Relaxed structures: SrB2PbO6

One point defect at a time was put into SrB2PbO6: O vacancy; Sr vacancy. The perfect cell has 40 atoms. Its lattice was held, and the atoms relaxed.

SrB2PbO6 (R-3), relaxed in r2SCAN+rVV10:
{"group": "R-3", "cell": {"a": 5.022, "c": 17.155}, "sites": [["B", "6c", 0, 0, 0.2375], ["O", "18f", 0.0272, 0.7407, 0.2408], ["Pb", "3b", 0, 0, 0.5], ["Sr", "3a", 0, 0, 0]]}

A neutral O vacancy in SrB2PbO6 (R-3), 40-atom cell, relaxed in r2SCAN:
39
Lattice="0 5.8107 5.7657 5.0322 2.9053 -5.7657 -5.0322 2.9053 -5.7657" pbc="T T T"
O -1.374 5.517 -7.412
O 0.419 7.118 -7.379
B -0.012 5.796 -7.322
O 0.91 4.883 -6.967
Sr 2.411 6.931 -5.894
Sr -2.447 7.018 -5.778
Sr -0.234 3.045 -5.716
Sr -4.954 3.085 -5.705
O -2.707 3.199 -4.597
O -0.016 7.565 -4.449
O -1.175 4.963 -4.259
B -2.5 4.477 -4.235
O -3.499 5.431 -4.151
B -0.279 8.77 -4.225
O 1.8 3.117 -4.084
O 3.793 4.467 -4.137
O -0.656 9.97 -4.131
B 2.438 4.34 -4.019
O 1.691 5.491 -3.985
Pb 2.489 9.96 -2.973
Pb 4.902 5.869 -2.831
Pb 0.012 5.809 -2.693
O -1.844 8.383 -1.937
O -1.349 2.77 -1.786
B -0.013 2.911 -1.662
B -2.554 7.215 -1.711
O -1.815 6.059 -1.553
O 1.098 7.287 -1.595
O 0.825 1.814 -1.533
O 0.574 4.15 -1.479
O 3.157 6.031 -1.521
O -3.914 7.181 -1.535
B 2.5 7.25 -1.489
O 3.164 8.409 -1.334
O -0.635 4.572 1.589
O 1.501 5.714 1.588
B 0.097 5.763 1.586
O -0.527 6.944 1.553
Pb 2.377 7.24 2.847

A neutral O vacancy in SrB2PbO6 (R-3), 40-atom cell, relaxed in PBEsol:
39
Lattice="0 5.8101 5.7456 5.0317 2.9051 -5.7456 -5.0317 2.9051 -5.7456" pbc="T T T"
O -1.398 5.517 -7.357
B -0.029 5.792 -7.286
O 0.409 7.116 -7.336
O 0.899 4.875 -6.936
Sr 2.39 6.936 -5.878
Sr -0.248 3.043 -5.701
Sr -4.949 3.052 -5.69
Sr -2.422 7.043 -5.743
O -2.72 3.206 -4.59
O 0.002 7.561 -4.415
O -1.156 4.952 -4.262
B -2.492 4.488 -4.226
B -0.253 8.768 -4.152
O 1.783 3.113 -4.088
O 3.81 4.427 -4.124
O -3.473 5.465 -4.136
O -0.63 9.979 -4.077
B 2.448 4.326 -4.012
O 1.72 5.495 -3.978
Pb 2.483 9.986 -2.953
Pb 4.898 5.868 -2.831
Pb 0.029 5.798 -2.679
O -1.824 8.366 -1.95
O -1.36 2.82 -1.78
B -0.014 2.911 -1.659
B -2.548 7.202 -1.717
O 1.1 7.313 -1.595
O 0.778 1.775 -1.544
O 0.624 4.129 -1.477
O -1.816 6.038 -1.547
O 3.152 6.036 -1.509
O -3.91 7.179 -1.527
B 2.502 7.264 -1.492
O 3.179 8.424 -1.344
O -0.555 6.949 1.521
O -0.67 4.573 1.572
O 1.477 5.705 1.58
B 0.072 5.763 1.571
Pb 2.367 7.236 2.838

A neutral O vacancy in SrB2PbO6 (R-3), 40-atom cell, relaxed in r2SCAN+rVV10:
39
Lattice="0 5.7992 5.7185 5.0222 2.8996 -5.7185 -5.0222 2.8996 -5.7185" pbc="T T T"
O -1.357 5.48 -7.353
B 0.002 5.778 -7.268
O 0.416 7.105 -7.313
O 0.936 4.873 -6.92
Sr 2.414 6.91 -5.846
Sr -0.239 3.056 -5.673
Sr -2.428 6.982 -5.732
Sr -4.938 3.099 -5.646
O -2.689 3.179 -4.555
O -0.013 7.546 -4.418
B -2.501 4.463 -4.198
O -1.186 4.972 -4.226
B -0.27 8.754 -4.202
O 1.782 3.113 -4.055
O 3.775 4.464 -4.099
O -3.519 5.399 -4.13
O -0.652 9.954 -4.108
B 2.421 4.335 -3.985
O 1.675 5.486 -3.949
Pb 2.488 9.922 -2.97
Pb 4.882 5.865 -2.799
Pb 0.004 5.811 -2.658
O -1.837 8.359 -1.929
O -1.34 2.758 -1.788
B -0.007 2.909 -1.65
B -2.556 7.201 -1.69
O 1.09 7.289 -1.569
O 0.844 1.821 -1.513
O 0.568 4.152 -1.451
O -1.825 6.04 -1.526
O 3.141 6.017 -1.493
O -3.916 7.177 -1.514
B 2.491 7.242 -1.46
O 3.166 8.396 -1.313
O -0.507 6.939 1.539
O -0.646 4.566 1.571
B 0.101 5.749 1.563
O 1.504 5.685 1.561
Pb 2.374 7.218 2.806

A neutral Sr vacancy in SrB2PbO6 (R-3), 40-atom cell, spin-polarized, relaxed in r2SCAN:
{"group": "R-3", "cell": {"a": 10.064, "c": 17.297}, "sites": [["B", "6c", 0, 0, 0.2377], ["B", "18f", 0, 0.5005, 0.7636], ["O", "18f", 0.0089, 0.6407, 0.7619], ["O", "18f", 0.015, 0.1436, 0.7583], ["O", "18f", 0.0254, 0.2067, 0.0961], ["O", "18f", 0.0367, 0.8471, 0.5745], ["Pb", "3b", 0, 0, 0.5], ["Pb", "9d", 0, 0.5, 0.5], ["Sr", "9e", 0, 0.5, 0]]}

A neutral Sr vacancy in SrB2PbO6 (R-3), 40-atom cell, spin-polarized, relaxed in PBEsol:
{"group": "R-3", "cell": {"a": 10.063, "c": 17.237}, "sites": [["B", "6c", 0, 0, 0.2384], ["B", "18f", 0.0003, 0.5001, 0.7639], ["O", "18f", 0.0075, 0.64, 0.7612], ["O", "18f", 0.0132, 0.143, 0.7574], ["O", "18f", 0.0255, 0.2044, 0.097], ["O", "18f", 0.035, 0.8449, 0.5747], ["Pb", "3b", 0, 0, 0.5], ["Pb", "9d", 0, 0.5, 0.5], ["Sr", "9e", 0, 0.5, 0]]}

A neutral Sr vacancy in SrB2PbO6 (R-3), 40-atom cell, spin-polarized, relaxed in r2SCAN+rVV10:
{"group": "R-3", "cell": {"a": 10.044, "c": 17.155}, "sites": [["B", "6c", 0, 0, 0.2379], ["B", "18f", 0.0005, 0.5008, 0.763], ["O", "18f", 0.0087, 0.641, 0.7617], ["O", "18f", 0.0148, 0.1437, 0.7582], ["O", "18f", 0.025, 0.2059, 0.0951], ["O", "18f", 0.0366, 0.8468, 0.5748], ["Pb", "3b", 0, 0, 0.5], ["Pb", "9d", 0, 0.5, 0.5], ["Sr", "9e", 0, 0.5, 0]]}
